Relaxed crystal structures

Cu2MgSiSe3S (Pmn21), relaxed in r2SCAN+rVV10:
{"group": "Pmn2_1", "cell": {"a": 7.813, "b": 6.695, "c": 6.375}, "sites": [["Cu", "4b", 0.2399, 0.3159, 0.995], ["Mg", "2a", 0, 0.8618, 0.9873], ["Si", "2a", 0, 0.1798, 0.5019], ["S", "2a", 0, 0.1973, 0.8397], ["Se", "2a", 0, 0.8547, 0.3915], ["Se", "4b", 0.2344, 0.341, 0.3702]]}

Cu2MgSiTe4 (Pc), relaxed in r2SCAN+rVV10:
{"group": "Pn", "cell": {"a": 8.452, "b": 7.383, "c": 7.029, "beta": 89.93}, "sites": [["Cu", "2a", 0.25, 0.3246, 0], ["Cu", "2a", -0.0025, 0.8445, -0.0066], ["Mg", "2a", 0.7428, 0.3288, -0.0003], ["Si", "2a", -0.0041, 0.1697, 0.4947], ["Te", "2a", 0.0105, 0.1655, 0.856], ["Te", "2a", 0.9827, 0.8523, 0.3594], ["Te", "2a", 0.2461, 0.3166, 0.364], ["Te", "2a", 0.7468, 0.3413, 0.3957]]}

Cu2MgSiTe4 (Pmn21), relaxed in r2SCAN+rVV10:
{"group": "Pmn2_1", "cell": {"a": 8.574, "b": 7.297, "c": 7.009}, "sites": [["Cu", "4b", 0.2523, 0.3261, 0.995], ["Mg", "2a", 0, 0.8453, 0.988], ["Si", "2a", 0, 0.174, 0.489], ["Te", "2a", 0, 0.201, 0.8512], ["Te", "2a", 0, 0.8411, 0.3866], ["Te", "4b", 0.2347, 0.3453, 0.3594]]}

CuAlSi2P4 (I-4), relaxed in r2SCAN+rVV10:
{"group": "I-4", "cell": {"a": 5.308, "c": 10.421}, "sites": [["Cu", "2a", 0, 0, 0], ["Al", "2c", 0, 0.5, 0.25], ["Si", "2b", 0, 0, 0.5], ["Si", "2d", 0, 0.5, 0.75], ["P", "8g", 0.2597, 0.2421, 0.1205]]}

Cu2SiSe2S (Cmc21), relaxed in r2SCAN+rVV10:
{"group": "Cmc2_1", "cell": {"a": 11.37, "b": 6.545, "c": 6.204}, "sites": [["Cu", "8b", 0.1506, 0.3269, 0.995], ["Si", "4a", 0, 0.1608, 0.4803], ["Se", "8b", 0.1642, 0.3237, 0.3771], ["S", "4a", 0, 0.152, 0.8468]]}

CuAlSiTe4 (I-4), relaxed in r2SCAN+rVV10:
{"group": "I-4", "cell": {"a": 5.874, "c": 11.565}, "sites": [["Cu", "2a", 0, 0, 0], ["Si", "2b", 0, 0, 0.5], ["Al", "2c", 0, 0.5, 0.25], ["Te", "8g", 0.2724, 0.235, 0.1295]]}

CuAlSiTe4 (I-4), relaxed in r2SCAN+rVV10:
{"group": "I-4", "cell": {"a": 6.007, "c": 11.278}, "sites": [["Si", "2b", 0, 0, 0.5], ["Cu", "2c", 0, 0.5, 0.25], ["Al", "2d", 0, 0.5, 0.75], ["Te", "8g", 0.2405, 0.2496, 0.1172]]}

CuAlSiTe4 (Pc), relaxed in r2SCAN+rVV10:
{"group": "Pn", "cell": {"a": 8.126, "b": 7.23, "c": 6.833, "beta": 89.72}, "sites": [["Cu", "2a", 0.25, 0.3277, 0], ["Al", "2a", 0.0004, 0.8479, -0.0044], ["Si", "2a", 0.0004, 0.1589, 0.4963], ["Te", "2a", 0.9848, 0.1888, 0.8674], ["Te", "2a", 0.0143, 0.8281, 0.3819], ["Te", "2a", 0.2434, 0.3495, 0.3746], ["Te", "2a", 0.7582, 0.3373, 0.3542]]}

AgCuMgSiTe4 (Pc), relaxed in r2SCAN+rVV10:
{"group": "Pn", "cell": {"a": 8.762, "b": 7.404, "c": 7.155, "beta": 90.05}, "sites": [["Cu", "2a", 0.25, 0.3248, 0], ["Ag", "2a", -0.0017, 0.8484, 0.9949], ["Mg", "2a", 0.7425, 0.3267, 0.9975], ["Si", "2a", -0.0037, 0.1768, 0.493], ["Te", "2a", 0.0107, 0.1941, 0.8466], ["Te", "2a", 0.9814, 0.8532, 0.3822], ["Te", "2a", 0.2333, 0.3212, 0.3573], ["Te", "2a", 0.7596, 0.3454, 0.3875]]}

Ag2Cu2MgCdSi2Te8 (P1), relaxed in r2SCAN+rVV10:
{"group": "P1", "cell": {"a": 8.765, "b": 7.418, "c": 7.161, "alpha": 90.07, "beta": 90.02, "gamma": 90.09}, "sites": [["Cu", "1a", 0.25, 0.3248, 0], ["Cu", "1a", 0.7483, 0.6767, 0.5005], ["Ag", "1a", 0.994, 0.8509, 0.9933], ["Ag", "1a", 0.5003, 0.1562, 0.4955], ["Mg", "1a", 0.7417, 0.3272, 0.9967], ["Cd", "1a", 0.2404, 0.6753, 0.5005], ["Si", "1a", 0.996, 0.1786, 0.4929], ["Si", "1a", 0.4941, 0.8239, 0.994], ["Te", "1a", 0.0103, 0.1956, 0.8462], ["Te", "1a", 0.5118, 0.8114, 0.3474], ["Te", "1a", 0.9773, 0.8564, 0.3803], ["Te", "1a", 0.4807, 0.1467, 0.8818], ["Te", "1a", 0.2345, 0.3188, 0.3569], ["Te", "1a", 0.7304, 0.6789, 0.8572], ["Te", "1a", 0.7609, 0.3487, 0.3862], ["Te", "1a", 0.2559, 0.6554, 0.8938]]}

AgCuMgSiTe3Se (Pc), relaxed in r2SCAN+rVV10:
{"group": "Pn", "cell": {"a": 8.644, "b": 7.192, "c": 7.052, "beta": 90.01}, "sites": [["Cu", "2a", 0.257, 0.3145, 0], ["Ag", "2a", 0.9951, 0.8455, 0.0158], ["Mg", "2a", 0.7238, 0.3151, 0.9937], ["Si", "2a", 0.9917, 0.1634, 0.4934], ["Te", "2a", 0.0059, 0.1954, 0.8504], ["Se", "2a", 0.9782, 0.8593, 0.3919], ["Te", "2a", 0.2304, 0.3181, 0.3615], ["Te", "2a", 0.7563, 0.3439, 0.3881]]}

AgCuMgSiTe3Se (Pc), relaxed in r2SCAN+rVV10:
{"group": "Pn", "cell": {"a": 8.594, "b": 7.333, "c": 6.977, "beta": 90.53}, "sites": [["Cu", "2a", 0.238, 0.3186, 0.993], ["Ag", "2a", 0.9993, 0.8638, 0.9926], ["Mg", "2a", 0.7569, 0.3156, 0.986], ["Si", "2a", 0.9959, 0.1831, 0.5076], ["Se", "2a", 0.0092, 0.1955, 0.8385], ["Te", "2a", 0.9801, 0.8591, 0.3875], ["Te", "2a", 0.2344, 0.3225, 0.36], ["Te", "2a", 0.7561, 0.3456, 0.386]]}

AgCuMgSiTe3Se (P1), relaxed in r2SCAN+rVV10:
{"group": "P1", "cell": {"a": 6.133, "b": 6.183, "c": 7.28, "alpha": 64.72, "beta": 64.45, "gamma": 90.13}, "sites": [["Ag", "1a", 0.005, 0.005, 0.012], ["Si", "1a", 0.4943, 0.4939, 0.0076], ["Cu", "1a", 0.7824, 0.2535, 0.4903], ["Mg", "1a", 0.2536, 0.7888, 0.4832], ["Se", "1a", 0.146, 0.1731, 0.241], ["Te", "1a", 0.6177, 0.5881, 0.2607], ["Te", "1a", 0.416, 0.8794, 0.7506], ["Te", "1a", 0.8569, 0.3864, 0.7499]]}
